Relaxed surfaces of W3Ni4Pd4 (C2/m)

Miller indices refer to the conventional cell with roughly a = 8.4 Å, b = 3.8 Å, c = 9.6 Å, beta = 105.3°. A slab's termination, or an adsorbate's site, needn't be the most stable one. Unless it was free, the lattice is the bulk crystal's, which may come from another functional.

A (001) slab (8 Ni, 8 Pd and 6 W atoms), relaxed in r2SCAN:
22
Lattice="3.7431 0 0 -1.8715 4.2416 0 0 0 32.2954" pbc="T T F"
Pd 1.872 0.206 7.388
Pd 1.872 2.716 8.35
W 0 0.996 9.119
Ni 0 3.482 9.951
Ni 1.872 1.726 10.756
W 0 0 11.504
Ni 0 2.505 12.282
Ni 1.872 0.726 13.072
W 1.872 3.225 13.934
Pd 0 1.518 14.686
Pd 0 4.061 15.662
Pd 1.872 2.393 16.634
Pd 0 0.695 17.609
W 0 3.229 18.362
Ni 1.872 1.487 19.223
Ni 1.872 3.949 20.013
W 0 2.212 20.792
Ni 1.872 0.487 21.539
Ni 1.872 2.972 22.344
W 0 1.217 23.177
Pd 0 3.738 23.945
Pd 1.872 2.006 24.908

A (31-2) slab (20 Ni, 20 Pd and 15 W atoms), relaxed in r2SCAN:
55
Lattice="7.0367 0 0 0.2701 9.6654 0 0 0 23.5916" pbc="T T F"
Pd 6.901 3.926 7.273
Pd 4.308 4.902 7.293
Pd 1.828 6.01 7.351
Pd 6.324 6.954 7.429
Ni 4.983 2.174 7.505
Ni 0.475 1.391 7.569
W 2.388 3.068 7.553
Ni 1.327 8.589 7.624
W 3.013 0.608 7.682
W 3.816 7.772 7.697
Ni 5.804 9.461 7.657
W 6.473 2.557 9.507
Pd 3.926 3.349 9.56
Pd 1.371 4.349 9.561
Pd 5.913 5.304 9.567
W 0.842 7.098 9.622
Ni 4.52 0.813 9.697
Ni 1.985 1.629 9.689
Pd 3.374 6.228 9.685
Ni 5.364 7.979 9.69
Ni 2.834 8.807 9.739
W 0.281 9.658 9.685
Pd 0.927 2.72 11.747
Pd 5.456 3.721 11.743
Ni 1.519 0.189 11.818
Ni 6.01 1.011 11.783
W 3.46 1.926 11.768
Pd 2.914 4.662 11.848
Pd 0.407 5.663 11.845
W 4.91 6.457 11.823
Ni 2.36 7.371 11.808
Ni 6.851 8.194 11.773
W 4.32 9.024 11.796
Ni 3.006 0.404 13.902
Pd 4.996 2.155 13.906
Ni 6.385 6.754 13.902
Ni 3.85 7.57 13.894
W 1.322 8.39 13.906
Ni 5.807 9.242 13.853
W 0.492 1.285 13.97
Pd 2.458 3.079 14.025
Pd 6.999 4.034 14.031
Pd 4.445 5.034 14.031
W 1.897 5.826 14.084
W 4.554 0.611 15.895
W 5.357 7.775 15.91
Ni 2.837 8.588 15.935
W 5.982 5.315 16.039
Ni 0.859 6.992 16.023
Ni 0.276 9.459 15.968
Ni 3.387 6.209 16.087
Pd 2.047 1.429 16.162
Pd 6.542 2.373 16.241
Pd 4.062 3.48 16.298
Pd 1.469 4.457 16.319

A (113) slab (20 Ni, 20 Pd and 15 W atoms), relaxed in r2SCAN:
55
Lattice="4.6362 0 0 2.1273 14.511 0 0 0 23.7605" pbc="T T F"
Pd 1.682 0.305 7.19
Pd 6.121 13.285 7.34
Pd 3.775 11.83 7.401
W 4.027 1.586 7.54
Ni 1.75 2.877 7.485
Pd 6.095 10.415 7.538
Ni 4.001 4.091 7.562
W 1.629 5.384 7.666
Ni 3.866 6.621 7.738
Ni 1.564 7.871 7.751
W 3.795 9.13 7.779
Pd 2.531 1.356 9.586
Pd 4.869 2.785 9.618
W 2.553 4.108 9.619
W 2.336 11.761 9.647
Pd 2.327 14.462 9.596
Ni 4.845 5.406 9.698
Pd 4.634 13.029 9.691
Ni 2.429 6.689 9.799
W 4.716 7.925 9.792
Ni 2.38 9.215 9.806
Ni 4.675 10.46 9.775
Pd 3.356 5.416 11.834
Ni 3.164 13.071 11.839
W 5.433 14.383 11.82
Pd 0.973 1.155 11.927
Pd 3.292 2.555 11.894
Pd 1.037 4.017 11.867
W 1.023 6.699 11.94
Ni 3.292 8.012 11.921
Ni 5.565 9.269 11.908
W 3.228 10.541 11.88
Ni 5.527 11.813 11.853
Ni 1.781 10.622 13.986
Ni 4.076 11.868 13.955
W 6.377 13.157 13.968
Ni 4.028 14.394 13.961
Ni 4.121 1.165 14.063
W 1.777 2.463 14.142
Pd 4.096 3.787 14.142
Pd 1.822 8.053 14.069
W 4.121 9.321 14.113
Pd 1.798 5.216 14.175
Pd 4.129 6.621 14.164
W 2.662 11.952 15.982
Ni 4.893 13.212 16.009
Ni 2.59 14.461 16.023
W 2.7 1.188 16.094
Ni 4.964 2.481 16.199
W 4.939 4.985 16.221
Pd 4.998 10.667 16.222
Ni 2.579 3.694 16.275
Pd 4.972 7.798 16.421
Pd 2.682 9.252 16.36
Pd 2.647 6.267 16.57

A (20-1) slab (12 Ni, 12 Pd and 9 W atoms), relaxed in r2SCAN:
33
Lattice="3.7431 0 0 1.8715 9.4863 0 0 0 26.989" pbc="T T F"
Pd 3.743 6.073 7.335
Ni 3.743 8.516 8.131
Pd 1.872 4.096 8.436
Ni 1.872 1.492 8.516
W 1.872 7.061 8.93
W 3.743 0.067 9.561
W 3.743 2.647 9.718
Pd 3.743 5.427 9.936
Ni 3.743 8.199 10.612
Ni 1.872 1.19 10.998
Pd 1.872 3.773 11.224
Pd 1.872 6.695 11.529
Ni 1.872 9.268 12.077
Ni 3.743 2.311 12.361
Pd 3.743 5.023 12.735
W 3.743 7.79 13.119
W 1.872 0.907 13.494
W 1.872 3.511 13.87
Pd 1.872 6.278 14.254
Ni 1.872 8.99 14.628
Ni 3.743 2.033 14.912
Pd 3.743 4.606 15.46
Pd 3.743 7.528 15.765
Ni 1.872 0.625 15.991
Ni 1.872 3.102 16.377
Pd 1.872 5.874 17.053
W 1.872 8.654 17.271
W 3.743 1.748 17.428
W 3.743 4.24 18.059
Ni 1.872 0.323 18.473
Pd 3.743 7.205 18.553
Ni 1.872 2.785 18.858
Pd 1.872 5.228 19.654
